Relaxed surfaces of Ra5Ga6O14 (Cmc21)

Miller indices refer to the conventional cell with roughly a = 12.2 Å, b = 11.8 Å, c = 11.5 Å. A slab's termination, or an adsorbate's site, needn't be the most stable one. Unless it was free, the lattice is the bulk crystal's, which may come from another functional.

A (110) slab (24 Ga, 56 O and 20 Ra atoms), relaxed in r2SCAN:
100
Lattice="8.5215 0 0 0 11.7285 0 0 0 33.1168" pbc="T T F"
Ra 1.953 5.256 7.748
O 4.048 7.022 8.033
Ra 6.761 6.267 8.176
O 0.498 7.295 8.272
Ga 3.77 8.696 8.514
O 2.268 9.654 8.608
O 8.254 4.182 8.921
O 5.092 9.653 9.285
Ga 0.89 8.63 9.455
O 3.094 4.169 9.654
Ga 8.351 2.83 10.04
O 8.123 9.783 10.1
Ra 3.345 11.654 10.056
O 1.351 1.939 10.486
O 6.52 7.325 10.479
Ga 6.441 9.157 10.521
Ra 4.111 6.277 10.777
O 1.801 7.815 10.89
O 6.999 2.125 10.961
Ga 2.659 3.166 11.09
O 4.105 2.142 11.687
O 5.919 9.973 12.148
Ga 5.791 2.868 12.153
O 2.36 10.535 12.189
O 5.75 4.668 12.299
Ra 8.163 6.122 12.284
Ra 8.278 11.649 12.314
O 1.956 4.207 12.496
Ga 2.257 8.742 12.469
O 3.904 7.923 12.907
Ga 5.338 8.901 13.554
O 1.08 7.994 13.703
Ra 3.81 0.459 13.769
O 6.218 2.01 13.803
O 1.313 1.475 13.872
Ga 1.321 3.261 13.996
Ra 4.065 5.525 14.152
O 6.712 7.834 14.246
O 8.297 4.186 14.591
Ga 8.333 8.731 14.81
O 8.166 10.528 14.855
O 4.538 9.799 15.014
Ga 6.893 3.075 15.17
O 2.613 3.61 15.326
O 5.418 3.942 15.965
Ra 1.252 0.548 16.321
Ra 6.318 11.427 16.428
O 3.775 7.079 16.526
O 0.077 7.978 16.525
Ga 3.803 8.898 16.501
O 3.922 1.215 16.59
O 7.62 2.114 16.592
Ga 3.894 3.033 16.616
Ra 1.379 5.562 16.689
Ra 6.445 6.412 16.795
O 2.279 9.806 17.152
O 5.084 9.474 17.791
Ga 0.804 8.939 17.946
O 3.159 3.935 18.103
Ga 7.886 2.867 18.307
O 8.052 4.664 18.262
O 7.921 10.051 18.526
O 0.985 1.969 18.871
Ra 3.632 11.389 18.964
Ga 6.376 9.125 19.12
O 6.384 7.339 19.245
Ra 3.887 6.323 19.348
O 1.479 7.875 19.314
O 6.616 2.13 19.414
Ga 2.359 3.037 19.563
O 3.793 2.059 20.21
Ga 5.44 2.878 20.648
O 5.741 10.072 20.621
Ra 8.055 0.257 20.832
Ra 7.941 5.785 20.802
O 1.947 10.532 20.818
O 5.337 4.671 20.928
O 1.778 4.108 20.968
Ga 1.906 8.733 20.964
O 3.592 8.006 21.43
Ga 5.038 9.03 22.026
O 5.896 1.95 22.227
O 0.697 7.989 22.156
Ra 3.586 0.412 22.34
O 1.177 1.461 22.637
Ga 1.256 3.293 22.596
O 6.346 7.803 22.631
O 8.096 3.918 23.017
Ra 4.352 5.79 23.061
Ga 7.867 8.694 23.077
O 4.603 10.033 23.463
Ga 6.807 2.766 23.661
O 2.605 3.789 23.831
O 7.964 10.046 24.196
O 5.429 3.79 24.509
Ga 3.927 2.832 24.603
O 7.199 1.431 24.845
Ra 0.936 0.402 24.941
O 3.649 1.158 25.083
Ra 5.744 11.12 25.369

A (110) slab (24 Ga, 56 O and 20 Ra atoms), relaxed in r2SCAN with the first 50 atoms held:
100
Lattice="8.5215 0 0 0 11.7285 0 0 0 32.8984" pbc="T T F"
O 7.872 2.068 12.247
O 4.202 1.213 12.272
Ga 4.194 3.033 12.264
Ra 1.636 5.502 12.308
Ra 6.735 6.385 12.341
O 2.542 9.789 12.807
O 5.323 9.455 13.43
Ga 1.066 8.892 13.573
O 3.456 3.925 13.751
O 8.302 4.617 13.884
Ga 8.149 2.818 13.971
O 8.167 9.997 14.142
O 1.288 1.977 14.49
Ra 3.926 11.367 14.673
Ra 4.189 6.385 14.805
O 6.656 7.324 14.806
Ga 6.612 9.11 14.761
O 1.733 7.841 14.951
O 6.896 2.009 15.055
Ga 2.644 3.028 15.202
O 4.058 2.068 15.939
Ga 5.773 2.818 16.272
O 5.943 9.997 16.295
O 5.681 4.617 16.421
Ra 8.174 5.876 16.374
Ra 8.319 0.012 16.524
O 2.29 10.481 16.477
O 2.029 4.133 16.603
Ga 2.199 8.682 16.626
O 3.913 7.932 16.96
Ga 5.328 8.892 17.697
O 1.075 7.873 17.844
O 6.238 1.977 17.948
Ra 3.783 0.52 18.093
O 1.316 1.46 18.092
Ga 1.36 3.245 18.138
Ra 4.046 5.502 18.225
O 6.684 7.841 18.408
O 8.326 4.133 18.756
Ga 8.344 8.682 18.927
O 8.192 10.481 19.014
O 4.516 9.789 19.147
Ga 6.906 3.028 19.326
O 2.649 3.59 19.469
O 5.429 3.925 20.091
Ra 1.237 0.52 20.558
O 3.77 7.077 20.626
Ga 3.778 8.897 20.635
Ra 6.336 11.367 20.59
O 0.1 7.932 20.652
Ra 0.08 0.088 8.228
O 2.63 3.933 8.285
O 4.527 8.301 8.312
O 2.714 10.955 8.355
Ra 4.022 1.49 8.908
Ga 3.105 9.36 8.995
Ra 4.074 5.626 9.366
O 1.412 1.593 9.565
O 6.647 1.599 9.623
Ga 1.513 3.407 9.621
O 1.888 8.17 9.632
Ga 5.729 8.692 9.569
O 7.221 7.854 9.903
O 8.496 4.195 10.297
O 8.403 10.462 10.373
Ga 0.337 8.712 10.463
O 4.572 9.723 10.575
Ga 7.165 2.955 10.764
O 2.875 3.589 10.998
O 5.641 3.906 11.397
Ra 6.491 11.547 11.937
Ra 1.599 0.587 11.952
O 4.099 7.068 12.003
O 0.402 7.929 12.149
Ga 4.017 8.865 12.214
O 7.57 2.065 20.749
Ga 3.954 3.001 20.684
O 3.873 1.204 20.895
Ra 6.372 6.451 20.946
Ra 1.481 5.683 20.961
O 2.331 9.77 21.501
O 5.097 9.453 21.9
Ga 0.807 8.819 22.135
O 3.4 3.858 22.323
Ga 7.634 2.847 22.436
O 8.09 4.598 22.525
O 7.997 10.059 22.601
O 0.75 1.989 22.996
O 6.084 2.305 23.267
Ga 2.243 2.828 23.33
O 1.325 7.463 23.276
O 6.56 7.457 23.333
Ga 6.459 9.272 23.277
Ra 3.898 11.491 23.533
Ga 4.867 3.496 23.904
Ra 3.949 7.354 23.99
O 5.258 5.091 24.544
O 3.445 2.437 24.587
O 5.341 9.797 24.614
Ra 7.892 5.952 24.671

A (001) slab (12 Ga, 28 O and 10 Ra atoms), relaxed in r2SCAN with the first 18 atoms held:
50
Lattice="8.5215 0 0 -0.2748 8.5171 0 0 0 27.1402" pbc="T T F"
O 5.704 3.642 11.365
O 3.456 5.819 11.365
O 2.303 0.154 11.573
O 0.08 2.307 11.573
O 8.302 5.952 12.057
O 5.681 8.489 12.057
Ra 4.321 1.776 12.942
Ra 1.636 4.376 12.942
Ra 8.174 8.442 13.316
Ra 6.735 4.408 13.824
Ra 4.189 6.873 13.824
O 4.045 4.177 14.517
O 6.656 6.874 14.764
O 1.35 1.395 15.313
O 6.959 1.959 15.281
O 1.733 7.018 15.281
O 4.188 0.51 15.371
O 0.375 4.203 15.371
Ra 4.286 1.627 7.991
Ra 1.488 4.336 7.991
O 3.977 4.108 8.711
O 1.783 1.841 8.836
O 6.41 1.527 9.507
O 7.963 4.303 9.523
O 1.319 6.456 9.507
O 6.906 7.132 9.535
O 4.044 8.098 9.523
Ga 8.147 6.036 10.244
Ga 5.77 8.338 10.244
Ga 7.19 2.907 10.419
Ga 2.674 7.28 10.419
Ga 4.161 4.297 10.483
Ga 1.648 1.702 10.622
O 2.91 3.006 11.196
Ga 2.468 0.17 16.032
Ga 0.09 2.472 16.032
Ga 5.59 1.287 16.337
Ga 4.055 4.188 16.339
Ga 1.106 5.629 16.337
Ga 6.607 6.823 16.52
O 5.345 5.52 17.022
O 4.911 2.771 17.251
O 2.612 4.997 17.251
O 8.172 6.246 17.446
O 5.98 8.369 17.446
O 8.387 2.388 17.85
O 2.116 8.46 17.85
Ra 6.801 4.054 18.611
Ra 3.833 6.928 18.611
Ra 0.122 0.126 18.827

A (221) slab (36 Ga, 84 O and 30 Ra atoms), relaxed in r2SCAN with the first 57 atoms held:
150
Lattice="8.5215 0 0 0.2748 24.9554 0 0 0 28.0966" pbc="T T F"
Ra 3.783 19.07 11.811
O 4.516 16.398 11.963
Ra 8.174 24.691 12.023
Ra 1.361 11.796 12.077
O 8.192 17.094 12.074
O 1.316 19.954 12.131
O 6.238 20.489 12.172
Ra 3.651 5.477 12.298
Ra 6.46 12.614 12.408
O 3.77 13.344 12.427
Ga 7.874 8.705 12.724
O 8.622 14.139 12.743
Ga 1.36 21.616 12.783
O 1.013 7.738 12.925
O 3.181 9.821 12.895
Ga 3.778 15.052 13.056
Ga 1.924 2.287 13.218
O 3.639 1.468 13.275
O 8.027 10.426 13.256
O 5.668 3.636 13.356
O 6.621 7.575 13.466
Ra 4.046 23.708 13.636
O 2.016 4.029 13.692
O 8.326 22.239 13.668
Ga 6.906 21.006 13.826
Ra 6.336 17.388 13.857
Ga 2.369 8.482 13.952
O 2.267 15.655 14.009
O 0.801 1.111 14.086
Ra 1.237 18.229 14.128
Ra 8.045 5.196 14.166
O 2.649 21.486 14.152
Ga 5.053 2.119 14.296
O 3.784 7.328 14.317
Ga 0.791 14.55 14.422
O 5.048 15.128 14.48
O 6.409 0.888 14.606
O 3.927 18.801 14.582
Ra 3.914 11.773 14.725
O 7.597 19.613 14.85
Ga 5.498 7.92 14.886
O 5.429 21.588 14.851
O 6.381 12.656 15.047
Ga 3.919 20.514 15.195
O 7.892 15.395 15.334
Ga 8.069 1.501 15.381
O 1.459 13.093 15.359
O 1.754 9.043 15.647
O 5.407 9.56 15.641
Ga 6.337 14.35 15.613
Ra 3.508 5.139 15.814
O 4.241 2.467 15.966
Ra 7.899 10.76 16.026
O 7.917 3.163 16.076
O 1.041 6.023 16.134
Ra 1.361 22.82 16.08
O 5.964 6.558 16.175
Ra 1.725 0.812 7.686
O 4.309 5.526 8.153
Ra 4.36 19.487 8.296
Ra 6.525 1.596 8.389
O 3.818 2.315 8.428
O 7.49 9.378 8.44
O 8.197 24.23 8.443
O 0.257 2.68 8.694
Ra 2.399 6.947 8.714
Ga 8.257 22.537 8.905
O 3.092 23.945 9.008
Ga 3.796 4.01 9.08
O 1.236 21.534 9.079
O 4.152 15.521 9.242
O 6.858 21.45 9.35
O 2.42 18.055 9.477
Ra 6.429 6.333 9.676
Ga 0.301 9.748 9.716
Ra 3.766 13.072 9.726
Ga 2.607 16.334 9.787
O 5.745 17.98 9.764
O 2.178 4.626 9.913
Ga 6.492 10.016 9.934
Ga 2.634 22.479 9.939
O 2.079 9.894 9.994
Ra 8.313 19.153 10.226
O 4.072 21.238 10.161
Ga 0.769 3.39 10.317
O 7.872 11.306 10.284
O 1.449 15.079 10.335
Ga 5.539 16.27 10.343
O 5.084 4.148 10.467
O 4.113 7.731 10.485
O 4.878 10.62 10.483
O 6.785 14.945 10.597
Ra 3.86 0.76 10.738
O 6.406 1.622 10.931
O 7.59 8.687 10.863
Ga 5.763 21.816 10.862
O 7.852 4.306 11.139
Ga 3.595 9.323 11.132
O 1.473 2.041 11.375
Ga 8.425 15.434 11.395
O 5.75 23.485 11.48
Ga 6.332 3.302 11.609
O 1.982 22.943 11.638
O 3.701 24.363 16.213
Ra 3.665 16.746 16.516
O 8.18 0.117 16.63
Ga 7.651 19.734 16.719
Ra 6.194 23.487 16.699
Ga 1.13 7.681 16.84
Ga 3.494 1.051 17.014
O 3.728 20.777 16.98
O 0.707 18.693 17.059
Ga 1.807 13.423 17.195
O 6.141 18.675 17.191
O 7.813 21.438 17.21
O 5.687 14.758 17.316
O 8.046 8.35 17.445
O 3.503 12.514 17.432
Ga 6.843 6.98 17.802
O 2.043 15.081 17.826
O 1.956 1.57 17.883
Ra 5.974 3.423 17.949
Ra 4.09 9.723 17.898
O 0.531 12.381 18.028
Ga 5.028 13.233 17.981
Ra 7.735 16.663 18.132
Ga 4.758 19.64 18.132
Ra 0.967 4.082 18.224
O 2.529 7.687 18.153
Ga 0.549 0.422 18.263
O 4.886 0.973 18.311
O 3.638 4.903 18.541
O 3.485 18.285 18.522
O 7.403 5.503 18.629
Ga 3.893 6.615 18.72
Ga 1.738 18.999 18.736
O 5.335 7.664 18.839
O 6.223 12.296 18.899
O 1.169 23.711 18.857
Ga 7.858 13.126 19.137
O 7.717 1.419 19.225
Ga 6.253 0.379 19.335
O 5.438 20.661 19.416
O 1.755 20.622 19.459
Ra 3.518 22.514 19.483
O 0.887 17.682 19.753
O 6.196 23.68 19.753
Ra 7.902 21.67 19.867
O 8.211 14.559 20.046
Ra 2.073 15.75 20.375

A (112) slab (36 Ga, 84 O and 30 Ra atoms), relaxed in r2SCAN with the first 80 atoms held:
150
Lattice="8.5215 0 0 0.5497 20.6814 0 0 0 31.9884" pbc="T T F"
Ra 8.449 10.046 12.24
Ga 4.328 15.264 12.314
Ra 8.869 20.263 12.325
Ga 4.194 4.804 12.397
O 6.931 12.158 12.544
O 5.704 5.878 12.741
O 8.741 17.498 12.7
O 1.288 2.371 12.79
Ra 4.321 8.309 12.982
O 6.896 1.924 13.136
O 2.008 12.333 13.051
Ga 1.341 14.063 13.135
Ga 8.149 3.275 13.188
O 2.817 15.202 13.44
O 5.598 14.5 13.517
Ra 4.333 19.259 13.634
O 4.058 1.229 13.686
O 3.456 4.085 13.975
Ga 6.887 13.208 13.988
Ga 2.644 2.381 14.059
O 4.188 10.729 14.265
Ra 6.886 16.702 14.323
O 8.442 14.221 14.368
O 1.866 19.793 14.407
Ga 5.773 1.38 14.493
Ra 1.636 6.167 14.456
O 8.302 4.367 14.621
O 1.35 9.968 14.718
Ga 2.474 11.429 14.694
O 6.788 20.204 14.751
O 6.959 9.485 15.012
Ra 1.787 17.229 15.031
Ra 6.735 6.641 15.201
Ga 5.603 10.666 15.474
O 4.045 7.224 15.641
O 6.218 12.448 15.589
O 4.477 17.431 15.733
O 2.029 1.853 15.764
Ra 4.201 14.56 15.797
Ga 1.36 0.086 15.903
Ga 8.619 9.534 15.999
O 5.681 2.278 16.06
O 2.565 12.572 16.091
O 0.375 7.688 16.359
O 8.146 17.937 16.422
Ga 7.455 19.665 16.398
Ra 4.189 4.611 16.599
O 3.198 19.867 16.942
O 8.326 0.08 16.985
O 4.791 9.981 17.036
Ra 8.174 3.031 17.07
Ga 4.053 8.249 17.144
Ra 8.594 13.248 17.155
Ga 4.469 18.47 17.227
O 6.656 5.143 17.374
O 8.467 10.483 17.53
O 1.563 16.037 17.62
O 5.979 19.544 17.571
Ra 4.046 1.294 17.812
O 1.733 5.317 17.881
Ga 1.066 7.048 17.965
O 7.171 15.591 17.966
Ga 8.424 16.942 18.018
O 5.323 7.485 18.348
O 2.542 8.187 18.27
Ra 4.058 12.244 18.464
O 4.333 14.896 18.516
Ga 6.612 6.193 18.818
O 3.731 17.751 18.805
Ga 2.918 16.047 18.889
O 3.913 3.714 19.095
O 8.167 7.206 19.198
Ra 6.611 9.687 19.153
O 1.591 12.778 19.237
Ga 6.048 15.047 19.323
Ra 1.91 19.834 19.286
O 1.075 2.953 19.548
Ga 2.199 4.414 19.524
O 8.576 18.033 19.451
O 6.513 13.189 19.581
O 1.517 9.393 8.185
O 7.076 9.441 8.611
Ga 8.599 10.344 8.609
Ra 4.242 5.877 8.86
O 4.316 8.363 9.136
O 8.587 12.041 9.173
Ra 2.26 13.598 9.277
Ga 2.896 9.54 9.371
O 3.299 11.302 9.548
O 4.727 18.04 9.494
O 1.742 5.932 9.633
Ga 6.057 8.56 9.803
O 6.436 6.688 10.039
O 1.869 17.035 10.116
Ra 6.956 13.853 10.243
Ra 1.426 3.564 10.275
Ga 3.161 18.247 10.327
O 7.308 16.567 10.37
Ga 6.012 17.806 10.796
O 4.045 3.74 10.918
O 4.313 14.214 10.858
Ra 4.516 0.949 10.977
Ga 1.632 7.046 11.046
O 2.216 8.808 11.061
Ga 0.463 16.54 11.188
O 2.962 19.823 11.198
Ga 7.183 5.975 11.55
O 6.028 9.34 11.452
O 0.712 14.664 11.48
O 6.369 19.469 11.529
O 7.897 4.251 11.599
Ra 4.441 11.672 11.767
O 2.913 6.183 12.188
O 8.616 7.021 12.198
O 4.926 17.01 12.236
O 6.65 2.448 19.717
Ra 1.46 10.261 19.767
Ra 6.98 20.282 19.927
Ga 5.322 3.599 20.332
O 3.821 0.076 20.423
O 5.984 5.419 20.438
Ra 3.936 7.322 20.588
Ga 8.276 2.527 20.718
O 2.455 15.514 20.664
O 4.224 10.205 20.831
Ga 1.749 13.748 20.761
O 2.101 5.645 20.857
O 5.945 15.951 20.904
O 7.907 10.904 21.06
Ga 7.397 12.631 21.155
O 8.427 0.771 21.305
Ra 4.291 18.303 21.554
Ga 4.499 11.692 21.733
O 8.669 13.882 21.662
Ra 8.552 16.687 21.702
Ra 8.343 6.046 21.768
O 3.136 12.89 21.773
O 4.704 2.766 21.893
Ga 3.849 1.094 21.96
O 7.987 3.646 22.137
O 1.773 18.882 22.06
O 5.892 12.597 22.403
Ra 4.651 14.861 22.682
Ga 1.456 20.578 22.663
O 5.346 0.139 22.824
O 2.405 0.871 23.037
O 6.614 17.983 23.154
Ga 7.112 19.623 23.465
Ra 6.642 2.269 23.706
O 8.561 20.551 23.976
